Relaxed structures: P6422 TaSi2(10-10) on I4/mmm ZrH2(112)

1 cell of TaSi2(10-10) on 2 of ZrH2(112), with [1-210] along [1-10]; the film is strained by +4.1% and +1.6% in the plane and −0.8% along its normal. The learned potential PET-MAD placed the film on the substrate, for up to three pairs of terminations. DFT then relaxed up to 6 Å on each side of the interface, with the rest of the substrate held and the rest of the film rigid, and the same atoms of each slab alone.

The interface (28 H, 18 Si, 9 Ta and 14 Zr atoms), relaxed in r2SCAN+rVV10:
69
Lattice="0 4.9611 0 -6.6601 0 0 0 0 35.84" pbc="T T F"
H -4.142 1.185 6.591
H -0.812 1.185 6.591
H -4.14 3.775 6.589
H -0.81 3.775 6.589
Zr -5.793 4.96 6.994
Zr -2.462 4.96 6.994
Zr -4.209 2.48 8.289
Zr -0.879 2.48 8.289
H -5.87 1.294 8.427
H -2.54 1.294 8.427
H -5.87 3.667 8.425
H -2.54 3.667 8.425
Zr -5.984 0 10.047
Zr -2.654 0 10.047
H -4.323 1.263 10.024
H -0.993 1.263 10.024
H -4.324 3.698 10.024
H -0.994 3.698 10.024
H -6.112 1.24 11.675
H -2.782 1.24 11.675
Zr -4.447 2.481 11.675
Zr -1.117 2.481 11.675
H -6.112 3.721 11.675
H -2.782 3.721 11.675
H -4.586 1.236 13.35
H -4.58 3.735 13.344
Zr -6.265 4.958 13.31
Zr -2.93 0.003 13.366
H -1.252 1.24 13.358
H -1.254 3.723 13.357
H -6.332 1.216 14.981
Zr -4.678 2.484 15.02
Zr -1.354 2.481 15.028
H -6.332 3.736 14.98
H -2.999 1.234 15.056
H -2.994 3.752 15.091
H -4.698 1.239 16.588
H -4.668 3.762 16.627
H -1.35 1.246 16.675
H -1.319 3.655 16.717
Zr -6.327 4.93 16.734
Zr -3.129 0.072 16.991
Ta -0.882 2.397 18.146
Si -5.236 1.222 18.798
Si -3.113 3.317 18.901
Si -0.948 4.844 19.238
Ta -5.391 3.616 20.04
Ta -3.044 1.105 20.146
Si -0.875 2.369 20.89
Si -5.339 1.212 21.463
Si -3.1 3.533 21.482
Ta -0.876 4.848 22.119
Si -3.107 1.185 22.804
Si -5.329 3.54 22.771
Si -0.889 2.375 23.462
Ta -5.352 1.131 24.185
Ta -3.091 3.61 24.187
Si -0.89 4.849 24.941
Si -3.086 1.062 25.547
Si -5.352 3.677 25.55
Ta -0.892 2.369 26.197
Si -5.292 1.065 26.792
Si -3.145 3.68 26.795
Si -0.892 4.843 27.607
Ta -3.085 1.175 28.235
Ta -5.352 3.564 28.239
Si -0.891 2.369 28.944
Si -5.525 0.963 29.29
Si -2.905 3.775 29.295

The strained slab of P6422 TaSi2(10-10) alone (18 Si and 9 Ta atoms), relaxed in r2SCAN+rVV10:
27
Lattice="0 4.9611 0 -6.6601 0 0 0 0 24" pbc="T T F"
Ta -1.065 2.385 6.53
Si -5.475 1.314 6.828
Si -3.313 3.46 6.829
Si -1.065 4.866 7.476
Ta -3.257 1.139 8.227
Ta -5.531 3.635 8.227
Si -1.064 2.386 9.095
Si -5.522 1.218 9.587
Si -3.267 3.554 9.588
Ta -1.064 4.866 10.296
Si -3.296 1.219 10.91
Si -5.492 3.552 10.91
Si -1.064 2.385 11.622
Ta -5.525 1.145 12.331
Ta -3.264 3.624 12.333
Si -1.062 4.864 13.087
Si -3.259 1.077 13.694
Si -5.525 3.691 13.697
Ta -1.065 2.384 14.343
Si -5.464 1.079 14.939
Si -3.318 3.695 14.942
Si -1.065 4.858 15.754
Ta -3.258 1.189 16.382
Ta -5.525 3.579 16.386
Si -1.064 2.384 17.09
Si -5.697 0.978 17.436
Si -3.078 3.789 17.441

The interface (28 H, 18 Si, 9 Ta and 14 Zr atoms), relaxed in r2SCAN+rVV10:
69
Lattice="0 4.9611 0 -6.6601 0 0 0 0 35.84" pbc="T T F"
H -4.142 1.185 6.527
H -0.812 1.185 6.527
H -4.14 3.775 6.526
H -0.81 3.775 6.526
Zr -5.793 4.96 6.93
Zr -2.462 4.96 6.93
Zr -4.209 2.48 8.225
Zr -0.879 2.48 8.225
H -5.87 1.294 8.364
H -2.54 1.294 8.364
H -5.87 3.667 8.361
H -2.54 3.667 8.361
Zr -5.984 0 9.984
Zr -2.654 0 9.984
H -4.323 1.263 9.96
H -0.993 1.263 9.96
H -4.324 3.698 9.961
H -0.994 3.698 9.961
H -6.112 1.24 11.611
H -2.782 1.24 11.611
Zr -4.447 2.481 11.611
Zr -1.117 2.481 11.611
H -6.112 3.721 11.611
H -2.782 3.721 11.611
Zr -6.219 4.96 13.243
H -4.537 1.242 13.297
H -1.207 1.245 13.294
H -4.536 3.716 13.297
H -1.206 3.717 13.296
Zr -2.883 4.96 13.313
H -6.246 1.272 14.898
H -6.236 3.688 14.898
H -2.924 1.208 15.047
Zr -4.558 2.488 15.001
Zr -1.286 2.47 15
H -2.905 3.752 15.047
H -4.626 1.231 16.621
H -1.272 1.173 16.574
H -1.212 3.723 16.621
H -4.568 3.786 16.574
Zr -6.254 4.958 16.558
Zr -2.92 4.96 17.121
Si -5.037 1.282 18.483
Si -0.799 3.678 18.488
Si -2.916 2.479 18.635
Ta -0.729 1.22 19.552
Ta -5.101 3.74 19.552
Si -2.914 4.961 20.316
Si -5.122 1.169 20.967
Si -0.706 3.792 20.968
Ta -2.914 2.48 21.573
Si -0.703 1.169 22.225
Si -5.124 3.792 22.225
Si -2.914 0 22.889
Ta -5.114 1.239 23.631
Ta -0.715 3.721 23.629
Si -2.913 2.481 24.375
Si -0.69 1.312 25.016
Si -5.139 3.644 25.015
Ta -2.915 4.959 25.646
Si -5.139 1.282 26.337
Si -0.692 3.673 26.339
Si -2.916 2.476 26.859
Ta -0.732 1.259 27.713
Ta -5.097 3.698 27.709
Si -2.913 4.953 28.513
Si -5.153 1.348 29.073
Si -0.65 3.602 29.08
Ta -2.899 2.472 29.411

The strained slab of P6422 TaSi2(10-10) alone (18 Si and 9 Ta atoms), relaxed in r2SCAN+rVV10:
27
Lattice="0 4.9611 0 -6.6601 0 0 0 0 24" pbc="T T F"
Si -4.888 1.104 6.486
Si -0.91 3.867 6.486
Si -2.9 2.486 6.941
Ta -0.675 1.284 7.576
Ta -5.124 3.688 7.576
Si -2.9 0.006 8.275
Si -5.111 1.181 8.986
Si -0.69 3.793 8.986
Ta -2.9 2.486 9.665
Si -0.694 1.181 10.251
Si -5.107 3.791 10.251
Si -2.901 0.006 10.913
Ta -5.1 1.245 11.663
Ta -0.701 3.727 11.661
Si -2.9 2.487 12.406
Si -0.676 1.318 13.047
Si -5.125 3.65 13.047
Ta -2.901 0.004 13.678
Si -5.126 1.288 14.369
Si -0.678 3.679 14.371
Si -2.902 2.482 14.891
Ta -0.718 1.265 15.745
Ta -5.083 3.704 15.741
Si -2.9 4.959 16.545
Si -5.14 1.354 17.105
Si -0.637 3.608 17.112
Ta -2.886 2.478 17.443
